Relaxed structures: Fm-3m PbF2(110) on P2/c ZnWO4(110)

3 cells of PbF2(110) on 2 of ZnWO4(110), with [1-1-2] along [1-10]; the film is strained by +1.9% and −3.9% in the plane and +1.2% along its normal. The learned potential PET-MAD placed the film on the substrate, for up to three pairs of terminations. DFT then relaxed up to 6 Å on each side of the interface, with the rest of the substrate held and the rest of the film rigid, and the same atoms of each slab alone.

The interface (54 F, 80 O, 27 Pb, 20 W and 20 Zn atoms), relaxed in r2SCAN+rVV10:
201
Lattice="-0.0391 7.3543 0 -9.8166 0 0 0 0 50.4" pbc="T T F"
O -6.193 1.726 6.54
O -1.285 1.726 6.54
O -5.586 4.654 6.772
O -0.678 4.654 6.772
W -6.214 3.131 7.544
W -1.306 3.131 7.544
Zn -5.754 6.286 7.639
Zn -0.846 6.286 7.639
O -7.893 3.531 7.939
O -2.985 3.531 7.939
O -9.196 0.104 8.052
O -4.288 0.104 8.052
O -5.377 2.743 9.113
O -0.469 2.743 9.113
O -6.985 6.388 9.153
O -2.077 6.388 9.153
W -8.498 0.027 9.679
W -3.589 0.027 9.679
Zn -8.591 3.642 9.758
Zn -3.683 3.642 9.758
O -7.76 1.621 9.941
O -2.852 1.621 9.941
O -9.487 5.458 9.908
O -4.578 5.458 9.908
O -5.144 0.314 10.749
O -0.236 0.314 10.749
O -6.857 4.178 10.808
O -1.949 4.178 10.808
Zn -6.064 2.11 10.979
Zn -1.155 2.11 10.979
W -6.091 5.77 11.036
W -1.183 5.77 11.036
O -7.644 6.737 11.51
O -2.736 6.737 11.51
O -9.28 3.071 11.688
O -4.372 3.071 11.688
O -5.335 5.665 12.65
O -0.427 5.665 12.65
O -6.979 1.991 12.802
O -2.071 1.991 12.802
W -8.531 2.974 13.308
W -3.623 2.974 13.308
Zn -8.55 6.631 13.325
Zn -3.642 6.631 13.325
O -7.79 4.592 13.529
O -2.881 4.592 13.529
O -9.433 1.063 13.562
O -4.525 1.063 13.562
O -5.175 3.277 14.371
O -0.266 3.277 14.371
O -6.857 7.103 14.404
O -1.949 7.103 14.404
W -6.077 1.366 14.626
W -1.168 1.366 14.626
Zn -6.096 5.064 14.609
Zn -1.188 5.064 14.609
O -7.629 2.349 15.131
O -2.72 2.349 15.131
O -9.311 6.029 15.284
O -4.403 6.029 15.284
O -5.335 1.265 16.255
O -0.427 1.265 16.255
O -7.018 4.945 16.408
O -2.11 4.945 16.408
Zn -8.55 2.23 16.93
Zn -3.642 2.23 16.93
W -8.57 5.928 16.913
W -3.662 5.928 16.913
O -7.79 0.191 17.135
O -2.881 0.191 17.135
O -9.472 4.017 17.168
O -4.564 4.017 17.168
O -6.857 2.702 18.009
O -1.949 2.702 18.009
O -5.214 6.23 17.977
O -0.305 6.23 17.977
Zn -6.096 0.663 18.214
Zn -1.188 0.663 18.214
W -6.116 4.32 18.231
W -1.208 4.32 18.231
O -7.668 5.303 18.737
O -2.759 5.303 18.737
O -9.311 1.629 18.889
O -4.403 1.629 18.889
O -5.363 4.226 19.848
O -0.47 4.225 19.851
O -7.012 0.535 20.035
O -2.092 0.539 20.036
W -8.56 1.512 20.509
W -3.64 1.506 20.501
Zn -8.578 5.216 20.515
Zn -3.651 5.189 20.572
O -7.814 3.124 20.712
O -2.901 3.12 20.74
O -9.502 6.991 20.802
O -4.589 6.96 20.788
O -5.174 1.811 21.593
O -0.27 1.849 21.609
Zn -6.104 3.586 21.717
O -6.911 5.672 21.688
O -1.991 5.702 21.684
Zn -1.183 3.639 21.802
W -6.114 7.274 21.903
W -1.206 7.296 21.916
O -7.629 0.907 22.407
O -2.731 0.92 22.395
O -4.473 4.529 22.449
O -9.347 4.649 22.367
O -6.896 3.491 23.535
O -5.347 7.178 23.489
O -0.48 7.252 23.531
O -2.029 3.605 23.596
W -8.331 4.481 23.85
W -3.714 3.949 23.978
Zn -3.668 0.699 24.104
Zn -8.473 0.476 24.163
O -4.439 2.443 24.61
O -7.867 6.033 24.58
O -9.33 3.576 24.974
O -3.807 5.228 25.188
F -2.84 0.497 25.781
F -8.038 1.218 25.854
Pb -5.759 1.196 26.881
F -6.548 3.416 27.095
Pb -2.438 5.851 27.06
F -1.671 3.386 27.234
F -9.625 5.655 27.229
Pb -9.094 3.384 27.257
F -4.544 6.563 27.86
F -6.846 0.349 28.746
F -4.947 2.26 28.924
Pb -5.692 4.681 29.023
Pb -2.457 2.222 29.182
F -3.254 4.53 29.219
Pb -9.135 6.978 29.203
F -1.796 7.064 29.18
F -0.041 2.099 29.363
F -8.167 4.747 29.375
Pb -5.777 1.001 31.179
F -6.447 3.369 31.194
F -1.727 3.392 31.214
F -5.105 5.897 31.18
F -8.219 0.926 31.32
F -3.286 0.973 31.299
Pb -9.01 3.391 31.301
Pb -2.574 5.886 31.254
F -0.074 5.851 31.263
F -9.822 2.185 33.355
F -5 2.192 33.357
Pb -2.502 2.187 33.356
F -8.286 4.644 33.357
Pb -5.787 4.638 33.356
F -3.291 4.636 33.355
Pb -9.073 7.09 33.356
F -6.576 7.088 33.355
F -1.754 7.095 33.357
F -8.266 0.967 35.465
Pb -5.768 0.961 35.465
F -3.271 0.959 35.464
Pb -9.053 3.412 35.465
F -6.556 3.411 35.464
F -1.735 3.418 35.465
F -9.841 5.862 35.464
F -5.02 5.87 35.465
Pb -2.522 5.864 35.465
F -9.822 2.185 37.573
F -5 2.192 37.574
Pb -2.502 2.187 37.573
F -8.286 4.644 37.574
Pb -5.787 4.638 37.573
F -3.291 4.636 37.573
Pb -9.073 7.09 37.573
F -6.576 7.088 37.573
F -1.754 7.095 37.574
F -3.269 0.943 39.667
F -8.265 0.985 39.66
Pb -5.769 0.963 39.651
Pb -9.054 3.414 39.651
F -6.554 3.394 39.667
F -1.734 3.436 39.66
F -9.839 5.846 39.667
F -5.019 5.887 39.66
Pb -2.523 5.866 39.651
F -5.024 2.131 41.891
Pb -2.503 2.19 41.907
F -9.795 2.256 41.893
F -8.309 4.582 41.891
Pb -5.788 4.641 41.907
F -3.263 4.707 41.893
F -1.778 7.033 41.891
Pb -9.074 7.093 41.907
F -6.549 7.158 41.893
F -3.305 0.891 43.769
F -8.229 1.047 43.763
Pb -5.767 0.967 43.823
F -6.59 3.343 43.769
Pb -9.052 3.419 43.823
F -1.697 3.499 43.763
F -0.059 5.794 43.769
Pb -2.521 5.87 43.823
F -4.983 5.95 43.763

The strained slab of Fm-3m PbF2(110) alone (54 F and 27 Pb atoms), relaxed in r2SCAN+rVV10:
81
Lattice="-0.0391 7.3543 0 -9.8166 0 0 0 0 30.24" pbc="T T F"
F -3.288 0.903 6.839
F -8.207 1.044 6.845
Pb -5.75 0.969 6.79
Pb -9.042 3.414 6.792
F -0.05 5.788 6.839
Pb -2.507 5.877 6.788
F -6.577 3.341 6.859
F -1.684 3.502 6.854
F -4.965 5.956 6.867
F -5.021 2.132 8.701
Pb -2.495 2.197 8.696
F -9.787 2.26 8.709
F -8.296 4.582 8.701
Pb -5.774 4.646 8.707
F -3.252 4.715 8.701
F -1.773 7.042 8.701
Pb -9.067 7.095 8.686
F -6.534 7.163 8.695
F -3.263 0.946 10.935
F -8.267 0.996 10.923
Pb -5.765 0.965 10.938
Pb -9.044 3.426 10.94
F -6.543 3.39 10.939
F -1.728 3.447 10.925
F -9.834 5.851 10.932
F -5.011 5.901 10.93
Pb -2.517 5.874 10.938
F -9.813 2.19 13.012
F -4.991 2.198 13.013
Pb -2.493 2.192 13.012
F -8.276 4.649 13.013
Pb -5.778 4.643 13.012
F -3.281 4.641 13.012
Pb -9.063 7.095 13.012
F -6.567 7.093 13.012
F -1.745 7.101 13.013
F -8.257 0.972 15.122
Pb -5.759 0.966 15.121
F -3.262 0.964 15.121
Pb -9.044 3.417 15.121
F -6.547 3.416 15.121
F -1.726 3.423 15.122
F -9.832 5.867 15.121
F -5.011 5.875 15.122
Pb -2.513 5.869 15.121
F -9.813 2.19 17.23
F -4.991 2.198 17.231
Pb -2.493 2.192 17.23
F -8.276 4.649 17.231
Pb -5.778 4.643 17.23
F -3.281 4.641 17.23
Pb -9.063 7.095 17.23
F -6.567 7.093 17.23
F -1.745 7.101 17.231
F -3.26 0.948 19.323
F -8.256 0.99 19.317
Pb -5.76 0.968 19.308
Pb -9.045 3.42 19.308
F -6.545 3.399 19.323
F -1.724 3.441 19.317
F -9.83 5.851 19.323
F -5.01 5.893 19.317
Pb -2.514 5.871 19.308
F -5.015 2.136 21.548
F -9.786 2.261 21.55
F -8.3 4.587 21.548
F -3.254 4.712 21.55
F -1.769 7.038 21.548
F -6.539 7.163 21.55
Pb -2.494 2.195 21.564
Pb -5.779 4.646 21.564
Pb -9.065 7.098 21.564
F -3.296 0.897 23.426
F -8.22 1.052 23.42
F -6.581 3.348 23.426
F -1.688 3.504 23.42
F -0.05 5.8 23.426
F -4.973 5.955 23.42
Pb -5.757 0.972 23.48
Pb -9.043 3.424 23.48
Pb -2.511 5.875 23.48

The interface (54 F, 80 O, 27 Pb, 20 W and 20 Zn atoms), relaxed in r2SCAN+rVV10:
201
Lattice="-0.0391 7.3543 0 -9.8166 0 0 0 0 51.2" pbc="T T F"
O -9.085 0.321 6.732
O -4.176 0.321 6.732
O -6.92 6.488 7.962
O -2.012 6.488 7.962
W -8.402 0.09 8.262
W -3.494 0.09 8.262
O -7.724 1.824 8.613
O -2.816 1.824 8.613
O -9.292 5.501 8.648
O -4.384 5.501 8.648
Zn -8.389 3.778 8.841
Zn -3.481 3.778 8.841
O -5.066 0.366 9.445
O -0.158 0.366 9.445
O -6.588 4.178 9.45
O -1.679 4.178 9.45
W -5.995 5.893 9.733
W -1.087 5.893 9.733
Zn -6.116 2.008 9.819
Zn -1.208 2.008 9.819
O -7.509 6.775 10.352
O -2.6 6.775 10.352
O -9.284 3.026 10.468
O -4.375 3.026 10.468
O -5.266 5.697 11.377
O -0.357 5.697 11.377
O -6.985 1.99 11.594
O -2.077 1.99 11.594
W -8.535 2.971 12.112
W -3.626 2.971 12.112
Zn -8.522 6.643 12.052
Zn -3.614 6.643 12.052
O -7.772 4.571 12.3
O -2.864 4.571 12.3
O -9.439 1.061 12.354
O -4.531 1.061 12.354
O -5.175 3.277 13.151
O -0.266 3.277 13.151
O -6.857 7.103 13.184
O -1.949 7.103 13.184
W -6.077 1.366 13.406
W -1.168 1.366 13.406
Zn -6.096 5.064 13.389
Zn -1.188 5.064 13.389
O -7.629 2.349 13.911
O -2.72 2.349 13.911
O -9.311 6.029 14.063
O -4.403 6.029 14.063
O -5.335 1.265 15.035
O -0.427 1.265 15.035
O -7.018 4.945 15.188
O -2.11 4.945 15.188
Zn -8.55 2.23 15.71
Zn -3.642 2.23 15.71
W -8.57 5.928 15.693
W -3.662 5.928 15.693
O -7.79 0.191 15.915
O -2.881 0.191 15.915
O -9.472 4.017 15.947
O -4.564 4.017 15.947
O -6.857 2.702 16.789
O -1.949 2.702 16.789
O -5.214 6.23 16.757
O -0.305 6.23 16.757
Zn -6.096 0.663 16.994
Zn -1.188 0.663 16.994
W -6.116 4.32 17.011
W -1.208 4.32 17.011
O -7.668 5.303 17.517
O -2.759 5.303 17.517
O -9.311 1.629 17.669
O -4.403 1.629 17.669
O -5.375 4.219 18.64
O -0.466 4.219 18.64
O -7.018 0.544 18.793
O -2.11 0.544 18.793
W -8.57 1.528 19.299
W -3.662 1.528 19.299
Zn -8.589 5.184 19.315
Zn -3.681 5.184 19.315
O -7.829 3.145 19.52
O -2.92 3.145 19.52
O -9.511 6.971 19.553
O -4.603 6.971 19.553
O -5.209 1.825 20.358
O -0.298 1.835 20.362
O -6.919 5.669 20.405
O -1.994 5.671 20.409
Zn -6.159 3.604 20.637
W -6.147 7.265 20.618
W -1.244 7.277 20.591
Zn -1.237 3.604 20.651
O -7.662 0.905 21.098
O -2.753 0.897 21.109
O -4.484 4.565 21.27
O -9.415 4.601 21.352
O -0.482 7.229 22.237
O -5.45 7.188 22.273
O -2.236 3.446 22.366
O -7.174 3.505 22.361
Zn -8.566 0.905 22.84
Zn -3.675 0.825 22.87
W -3.778 4.37 22.919
W -8.675 4.425 22.988
O -4.656 2.512 23.149
O -9.585 2.573 23.234
O -3.153 6.071 23.205
O -8.022 6.101 23.285
O -5.359 4.709 23.939
Zn -1.376 6.479 23.867
O -7.01 1.227 24.013
O -2.035 1.074 24.066
O -0.458 4.776 24.089
Zn -6.275 6.54 24.13
W -6.23 2.86 24.316
W -1.361 2.791 24.364
O -2.842 3.786 24.727
O -7.728 3.836 24.765
O -5.42 2.602 25.815
F -5.483 6.936 25.766
O -0.645 2.514 25.899
F -0.228 6.279 27.57
Pb -5.78 1.221 27.73
F -8.24 1.334 27.701
Pb -9.014 3.63 27.656
Pb -2.475 6.096 27.716
F -3.332 1.125 27.855
F -6.616 3.462 28.037
F -1.605 3.965 28.06
Pb -9.043 0.009 29.596
F -3.444 5.068 29.628
F -1.791 7.233 29.649
F -9.77 2.439 29.654
Pb -2.518 2.425 29.683
F -8.379 4.895 29.745
F -6.597 7.298 29.819
F -4.97 2.481 29.873
Pb -5.903 4.798 29.86
F -6.618 3.683 31.823
F -3.284 1.148 31.869
F -8.313 1.229 31.876
Pb -5.819 1.155 31.895
Pb -9.154 3.655 31.865
F -1.801 3.669 31.877
F -5.08 6.097 31.934
Pb -2.553 6.114 31.881
F -0.084 6.104 31.888
F -5.063 2.424 33.982
Pb -2.565 2.418 33.981
F -0.068 2.417 33.981
F -8.348 4.876 33.982
Pb -5.85 4.87 33.981
F -3.354 4.868 33.981
Pb -9.136 7.321 33.981
F -6.639 7.319 33.981
F -1.817 7.327 33.982
F -8.329 1.198 36.091
Pb -5.831 1.193 36.09
F -3.334 1.191 36.09
Pb -9.116 3.644 36.09
F -6.619 3.642 36.09
F -1.798 3.65 36.091
F -5.083 6.101 36.091
Pb -2.585 6.096 36.09
F -0.088 6.094 36.09
F -5.063 2.424 38.2
Pb -2.565 2.418 38.199
F -0.068 2.417 38.199
F -8.348 4.876 38.2
Pb -5.85 4.87 38.199
F -3.354 4.868 38.199
Pb -9.136 7.321 38.199
F -6.639 7.319 38.199
F -1.817 7.327 38.2
F -8.328 1.216 40.285
Pb -5.832 1.194 40.276
F -3.332 1.175 40.292
Pb -9.117 3.646 40.276
F -6.617 3.626 40.292
F -1.797 3.668 40.285
F -5.082 6.119 40.285
Pb -2.586 6.097 40.276
F -0.086 6.077 40.292
F -6.573 0.036 42.518
F -5.087 2.362 42.517
Pb -2.566 2.421 42.533
F -0.041 2.487 42.518
F -8.372 4.814 42.517
Pb -5.851 4.873 42.533
F -3.326 4.939 42.518
Pb -9.137 7.324 42.533
F -1.841 7.265 42.517
F -3.368 1.123 44.395
Pb -5.83 1.199 44.449
F -8.292 1.279 44.389
F -6.654 3.575 44.395
Pb -9.115 3.65 44.449
F -1.76 3.731 44.389
F -0.122 6.026 44.395
Pb -2.583 6.102 44.449
F -5.046 6.182 44.389
